Relaxed structures from a DFT study of Al(N(CH3)2)I adsorbed on Al-terminated θ-CuAl2(001)

They can include metastable forms and reference structures, such as a clean host or a free molecule. Learned potentials proposed many of the starting structures, and made any amorphous part.

A slab (Al65C2Cu24H6IN), relaxed in rev-vdW-DF2 with the first 48 atoms held:
99
Lattice="12.0884 0 0 0 12.0884 0 0 0 25" pbc="T T F"
Al 3.979 0.957 6
Al 10.023 0.957 6
Al 0.957 2.065 6
Al 7.001 2.065 6
Al 5.088 3.979 6
Al 11.132 3.979 6
Al 2.065 5.088 6
Al 8.11 5.088 6
Al 3.979 7.001 6
Al 10.023 7.001 6
Al 0.957 8.11 6
Al 7.001 8.11 6
Al 5.088 10.023 6
Al 11.132 10.023 6
Al 2.065 11.132 6
Al 8.11 11.132 6
Cu 0 0 7.218
Cu 6.044 0 7.218
Cu 3.022 3.022 7.218
Cu 9.066 3.022 7.218
Cu 0 6.044 7.218
Cu 6.044 6.044 7.218
Cu 3.022 9.066 7.218
Cu 9.066 9.066 7.218
Al 2.065 0.957 8.435
Al 8.11 0.957 8.435
Al 5.088 2.065 8.435
Al 11.132 2.065 8.435
Al 0.957 3.979 8.435
Al 7.001 3.979 8.435
Al 3.979 5.088 8.435
Al 10.023 5.088 8.435
Al 2.065 7.001 8.435
Al 8.11 7.001 8.435
Al 5.088 8.11 8.435
Al 11.132 8.11 8.435
Al 0.957 10.023 8.435
Al 7.001 10.023 8.435
Al 3.979 11.132 8.435
Al 10.023 11.132 8.435
Cu 0 0 9.653
Cu 6.044 0 9.653
Cu 3.022 3.022 9.653
Cu 9.066 3.022 9.653
Cu 0 6.044 9.653
Cu 6.044 6.044 9.653
Cu 3.022 9.066 9.653
Cu 9.066 9.066 9.653
Al 10.018 0.944 10.825
Al 4.023 0.998 10.841
Al 0.959 2.085 10.805
Al 11.148 3.963 10.794
Al 8.069 5.044 10.841
Al 2.091 5.092 10.806
Al 3.974 6.975 10.806
Al 9.99 6.956 10.803
Al 0.959 8.107 10.843
Al 6.981 8.107 10.805
Al 5.103 10.006 10.794
Al 11.155 10 10.808
Al 8.122 11.137 10.825
Al 2.111 11.165 10.803
Al 6.967 2.099 10.868
Al 5.088 3.978 10.94
Cu 0.017 0.002 12.117
Cu 9.077 2.999 12.118
Cu 0.01 6.053 12.118
Cu 9.064 9.049 12.117
Cu 3.013 9.056 12.118
Cu 6.067 12.078 12.119
Cu 3.056 3.044 12.152
Cu 6.022 6.011 12.152
Al 2.084 0.912 13.082
Al 8.179 0.887 13.102
Al 11.197 2.103 13.102
Al 0.952 3.978 13.101
Al 10.061 5.094 13.102
Al 2.201 6.866 13.057
Al 8.154 6.982 13.082
Al 5.088 8.114 13.101
Al 11.161 8.143 13.095
Al 0.923 9.994 13.095
Al 6.963 9.958 13.102
Al 3.972 11.093 13.102
Al 10.027 11.128 13.111
Al 4.784 1.666 13.422
Al 7.4 4.282 13.422
Al 4.049 5.017 13.437
Al 5.829 3.237 15.185
N 4.443 4.624 15.366
H 2.858 3.217 15.587
H 5.855 6.204 15.588
C 3.241 4.123 16.08
H 2.445 4.89 16.083
C 4.946 5.826 16.08
H 4.182 6.624 16.079
H 3.494 3.874 17.124
H 5.191 5.574 17.125
I 6.612 2.455 17.477

A slab (Al65C2Cu24H6IN), relaxed in rev-vdW-DF2 with the first 48 atoms held:
99
Lattice="12.0884 0 0 0 12.0884 0 0 0 25" pbc="T T F"
Al 3.979 0.957 6
Al 10.023 0.957 6
Al 0.957 2.065 6
Al 7.001 2.065 6
Al 5.088 3.979 6
Al 11.132 3.979 6
Al 2.065 5.088 6
Al 8.11 5.088 6
Al 3.979 7.001 6
Al 10.023 7.001 6
Al 0.957 8.11 6
Al 7.001 8.11 6
Al 5.088 10.023 6
Al 11.132 10.023 6
Al 2.065 11.132 6
Al 8.11 11.132 6
Cu 0 0 7.218
Cu 6.044 0 7.218
Cu 3.022 3.022 7.218
Cu 9.066 3.022 7.218
Cu 0 6.044 7.218
Cu 6.044 6.044 7.218
Cu 3.022 9.066 7.218
Cu 9.066 9.066 7.218
Al 2.065 0.957 8.435
Al 8.11 0.957 8.435
Al 5.088 2.065 8.435
Al 11.132 2.065 8.435
Al 0.957 3.979 8.435
Al 7.001 3.979 8.435
Al 3.979 5.088 8.435
Al 10.023 5.088 8.435
Al 2.065 7.001 8.435
Al 8.11 7.001 8.435
Al 5.088 8.11 8.435
Al 11.132 8.11 8.435
Al 0.957 10.023 8.435
Al 7.001 10.023 8.435
Al 3.979 11.132 8.435
Al 10.023 11.132 8.435
Cu 0 0 9.653
Cu 6.044 0 9.653
Cu 3.022 3.022 9.653
Cu 9.066 3.022 9.653
Cu 0 6.044 9.653
Cu 6.044 6.044 9.653
Cu 3.022 9.066 9.653
Cu 9.066 9.066 9.653
Al 10.018 0.944 10.825
Al 4.022 0.998 10.84
Al 0.959 2.085 10.805
Al 11.148 3.963 10.794
Al 8.068 5.044 10.841
Al 2.091 5.093 10.806
Al 3.974 6.975 10.806
Al 9.99 6.956 10.803
Al 0.96 8.107 10.842
Al 6.981 8.107 10.805
Al 5.103 10.006 10.794
Al 11.155 9.999 10.808
Al 8.122 11.137 10.825
Al 2.11 11.164 10.803
Al 6.967 2.099 10.868
Al 5.088 3.978 10.94
Cu 0.017 0.002 12.116
Cu 9.076 2.999 12.119
Cu 0.009 6.053 12.118
Cu 9.065 9.049 12.116
Cu 3.013 9.056 12.118
Cu 6.067 12.078 12.119
Cu 3.055 3.044 12.152
Cu 6.021 6.011 12.152
Al 2.084 0.912 13.082
Al 8.179 0.887 13.101
Al 11.196 2.102 13.103
Al 0.95 3.977 13.1
Al 10.06 5.095 13.101
Al 2.199 6.867 13.057
Al 8.152 6.983 13.083
Al 5.089 8.115 13.101
Al 11.161 8.144 13.095
Al 0.923 9.994 13.095
Al 6.964 9.958 13.102
Al 3.972 11.094 13.102
Al 10.027 11.127 13.111
Al 4.784 1.667 13.421
Al 7.4 4.283 13.423
Al 4.046 5.018 13.436
Al 5.827 3.239 15.184
N 4.439 4.622 15.365
H 2.857 3.212 15.585
H 5.845 6.208 15.588
C 3.236 4.12 16.078
H 2.439 4.884 16.079
C 4.938 5.825 16.08
H 4.171 6.62 16.083
H 3.488 3.872 17.122
H 5.187 5.571 17.124
I 6.607 2.456 17.477

A slab (Al65C2Cu24H6IN), relaxed in rev-vdW-DF2 with the first 48 atoms held:
99
Lattice="12.0884 0 0 0 12.0884 0 0 0 25" pbc="T T F"
Al 3.979 0.957 6
Al 10.023 0.957 6
Al 0.957 2.065 6
Al 7.001 2.065 6
Al 5.088 3.979 6
Al 11.132 3.979 6
Al 2.065 5.088 6
Al 8.11 5.088 6
Al 3.979 7.001 6
Al 10.023 7.001 6
Al 0.957 8.11 6
Al 7.001 8.11 6
Al 5.088 10.023 6
Al 11.132 10.023 6
Al 2.065 11.132 6
Al 8.11 11.132 6
Cu 0 0 7.218
Cu 6.044 0 7.218
Cu 3.022 3.022 7.218
Cu 9.066 3.022 7.218
Cu 0 6.044 7.218
Cu 6.044 6.044 7.218
Cu 3.022 9.066 7.218
Cu 9.066 9.066 7.218
Al 2.065 0.957 8.435
Al 8.11 0.957 8.435
Al 5.088 2.065 8.435
Al 11.132 2.065 8.435
Al 0.957 3.979 8.435
Al 7.001 3.979 8.435
Al 3.979 5.088 8.435
Al 10.023 5.088 8.435
Al 2.065 7.001 8.435
Al 8.11 7.001 8.435
Al 5.088 8.11 8.435
Al 11.132 8.11 8.435
Al 0.957 10.023 8.435
Al 7.001 10.023 8.435
Al 3.979 11.132 8.435
Al 10.023 11.132 8.435
Cu 0 0 9.653
Cu 6.044 0 9.653
Cu 3.022 3.022 9.653
Cu 9.066 3.022 9.653
Cu 0 6.044 9.653
Cu 6.044 6.044 9.653
Cu 3.022 9.066 9.653
Cu 9.066 9.066 9.653
Al 9.99 0.95 10.814
Al 3.979 0.957 10.809
Al 0.932 2.077 10.808
Al 5.109 3.936 10.779
Al 11.124 3.962 10.816
Al 2.07 5.084 10.826
Al 8.105 5.079 10.837
Al 3.965 6.982 10.812
Al 10.002 6.98 10.808
Al 0.935 8.123 10.815
Al 6.998 8.114 10.815
Al 5.114 10.004 10.803
Al 11.127 10.024 10.833
Al 2.069 11.148 10.803
Al 8.104 11.155 10.824
Al 7.011 2.029 10.901
Cu 3.03 3.002 12.141
Cu 9.035 3.009 12.117
Cu 6.042 6.045 12.112
Cu 12.079 6.032 12.123
Cu 3.016 9.042 12.117
Cu 9.072 9.062 12.12
Cu 12.055 12.084 12.126
Cu 6.026 0.013 12.152
Al 6.794 3.872 13.03
Al 3.901 11.126 13.033
Al 2.034 0.914 13.08
Al 11.101 2.079 13.127
Al 0.894 3.922 13.093
Al 3.955 5.112 13.073
Al 9.984 5.093 13.12
Al 2.089 6.951 13.1
Al 8.143 6.963 13.109
Al 11.162 8.129 13.102
Al 5.134 8.151 13.092
Al 0.925 9.989 13.102
Al 6.995 10.005 13.113
Al 9.903 11.224 13.063
Al 8.043 0.999 13.416
Al 4.785 1.782 13.426
Al 6.854 2.387 15.235
N 4.99 1.76 15.421
H 4.144 3.703 15.639
H 5.587 11.814 15.614
H 3.029 2.357 16.024
H 3.893 0.052 16.091
C 4.923 0.449 16.11
C 4.074 2.706 16.101
H 5.237 0.555 17.163
H 4.343 2.803 17.165
I 7.608 3.6 17.337

A slab (Al65C2Cu24H6IN), relaxed in rev-vdW-DF2 with the first 48 atoms held:
99
Lattice="12.0884 0 0 0 12.0884 0 0 0 25" pbc="T T F"
Al 3.979 0.957 6
Al 10.023 0.957 6
Al 0.957 2.065 6
Al 7.001 2.065 6
Al 5.088 3.979 6
Al 11.132 3.979 6
Al 2.065 5.088 6
Al 8.11 5.088 6
Al 3.979 7.001 6
Al 10.023 7.001 6
Al 0.957 8.11 6
Al 7.001 8.11 6
Al 5.088 10.023 6
Al 11.132 10.023 6
Al 2.065 11.132 6
Al 8.11 11.132 6
Cu 0 0 7.218
Cu 6.044 0 7.218
Cu 3.022 3.022 7.218
Cu 9.066 3.022 7.218
Cu 0 6.044 7.218
Cu 6.044 6.044 7.218
Cu 3.022 9.066 7.218
Cu 9.066 9.066 7.218
Al 2.065 0.957 8.435
Al 8.11 0.957 8.435
Al 5.088 2.065 8.435
Al 11.132 2.065 8.435
Al 0.957 3.979 8.435
Al 7.001 3.979 8.435
Al 3.979 5.088 8.435
Al 10.023 5.088 8.435
Al 2.065 7.001 8.435
Al 8.11 7.001 8.435
Al 5.088 8.11 8.435
Al 11.132 8.11 8.435
Al 0.957 10.023 8.435
Al 7.001 10.023 8.435
Al 3.979 11.132 8.435
Al 10.023 11.132 8.435
Cu 0 0 9.653
Cu 6.044 0 9.653
Cu 3.022 3.022 9.653
Cu 9.066 3.022 9.653
Cu 0 6.044 9.653
Cu 6.044 6.044 9.653
Cu 3.022 9.066 9.653
Cu 9.066 9.066 9.653
Al 10.008 0.952 10.776
Al 0.924 2.079 10.798
Al 5.106 3.94 10.787
Al 11.115 3.965 10.83
Al 2.063 5.103 10.833
Al 8.116 5.1 10.806
Al 3.966 6.984 10.801
Al 10.012 6.996 10.82
Al 0.949 8.112 10.818
Al 6.989 8.124 10.786
Al 5.103 10.021 10.83
Al 11.155 10.011 10.802
Al 2.098 11.176 10.77
Al 8.119 11.155 10.823
Al 4.015 0.994 10.883
Al 6.994 2.015 10.932
Cu 0.026 0.003 12.087
Cu 2.942 3.06 12.106
Cu 12.081 6.039 12.139
Cu 6.044 6.061 12.089
Cu 3.028 9.045 12.108
Cu 9.093 9.084 12.117
Cu 9.027 3.028 12.153
Cu 6.069 12.075 12.233
Al 6.89 3.957 13.016
Al 10.003 11.223 13.004
Al 2.063 0.968 13.101
Al 0.796 3.88 13.082
Al 3.987 5.105 13.109
Al 9.945 5.168 13.094
Al 2.116 6.947 13.099
Al 8.094 7.033 13.118
Al 5.095 8.094 13.109
Al 11.2 8.167 13.093
Al 6.974 9.91 13.083
Al 0.967 10.025 13.097
Al 3.822 11.125 13.1
Al 11.053 1.98 13.16
Al 4.856 2.25 13.321
Al 8.217 1.011 13.38
Al 5.797 0.359 14.712
N 7.583 0.879 15.317
H 8.271 10.954 15.535
H 7.06 2.921 15.628
C 7.65 2.13 16.111
C 8.309 11.915 16.071
H 9.369 0.106 16.202
H 8.697 2.472 16.198
I 4.722 10.768 16.37
H 7.251 1.965 17.127
H 7.848 11.773 17.062

A slab (Al65C2Cu24H6IN), relaxed in rev-vdW-DF2 with the first 48 atoms held:
99
Lattice="12.0884 0 0 0 12.0884 0 0 0 25" pbc="T T F"
Al 3.979 0.957 6
Al 10.023 0.957 6
Al 0.957 2.065 6
Al 7.001 2.065 6
Al 5.088 3.979 6
Al 11.132 3.979 6
Al 2.065 5.088 6
Al 8.11 5.088 6
Al 3.979 7.001 6
Al 10.023 7.001 6
Al 0.957 8.11 6
Al 7.001 8.11 6
Al 5.088 10.023 6
Al 11.132 10.023 6
Al 2.065 11.132 6
Al 8.11 11.132 6
Cu 0 0 7.218
Cu 6.044 0 7.218
Cu 3.022 3.022 7.218
Cu 9.066 3.022 7.218
Cu 0 6.044 7.218
Cu 6.044 6.044 7.218
Cu 3.022 9.066 7.218
Cu 9.066 9.066 7.218
Al 2.065 0.957 8.435
Al 8.11 0.957 8.435
Al 5.088 2.065 8.435
Al 11.132 2.065 8.435
Al 0.957 3.979 8.435
Al 7.001 3.979 8.435
Al 3.979 5.088 8.435
Al 10.023 5.088 8.435
Al 2.065 7.001 8.435
Al 8.11 7.001 8.435
Al 5.088 8.11 8.435
Al 11.132 8.11 8.435
Al 0.957 10.023 8.435
Al 7.001 10.023 8.435
Al 3.979 11.132 8.435
Al 10.023 11.132 8.435
Cu 0 0 9.653
Cu 6.044 0 9.653
Cu 3.022 3.022 9.653
Cu 9.066 3.022 9.653
Cu 0 6.044 9.653
Cu 6.044 6.044 9.653
Cu 3.022 9.066 9.653
Cu 9.066 9.066 9.653
Al 9.974 0.916 10.783
Al 6.977 2.043 10.843
Al 0.946 2.069 10.811
Al 5.102 3.951 10.775
Al 11.138 3.962 10.817
Al 2.082 5.067 10.833
Al 8.126 5.103 10.802
Al 3.97 6.965 10.801
Al 10.024 6.987 10.826
Al 0.953 8.112 10.824
Al 6.994 8.141 10.792
Al 5.094 10.03 10.848
Al 11.146 10.014 10.805
Al 2.09 11.145 10.771
Al 3.988 0.963 10.858
Al 8.05 11.123 10.908
Cu 9.045 3.011 12.117
Cu 0.009 6.029 12.139
Cu 6.051 6.056 12.09
Cu 3.034 9 12.102
Cu 9.111 9.055 12.126
Cu 12.059 12.077 12.094
Cu 3.031 2.971 12.161
Cu 5.937 12.082 12.207
Al 2.079 0.842 13.026
Al 6.912 3.936 12.999
Al 5.189 8.164 13.039
Al 11.106 2.047 13.103
Al 0.887 3.895 13.09
Al 4.047 5.019 13.141
Al 9.967 5.126 13.092
Al 2.165 6.872 13.083
Al 8.119 6.994 13.11
Al 11.24 8.171 13.088
Al 1 10.042 13.12
Al 9.987 11.182 13.068
Al 8.117 0.953 13.218
Al 3.833 10.996 13.232
Al 7.145 9.952 13.316
Al 5.046 2.119 13.383
Al 6.066 11.936 14.749
N 5.217 1.564 15.333
H 3.175 0.985 15.559
H 7.17 2.381 15.644
C 3.927 1.607 16.063
C 6.178 2.383 16.117
H 3.557 2.647 16.101
I 4.307 10.229 16.056
H 5.829 3.429 16.188
H 4.047 1.236 17.094
H 6.275 1.974 17.137
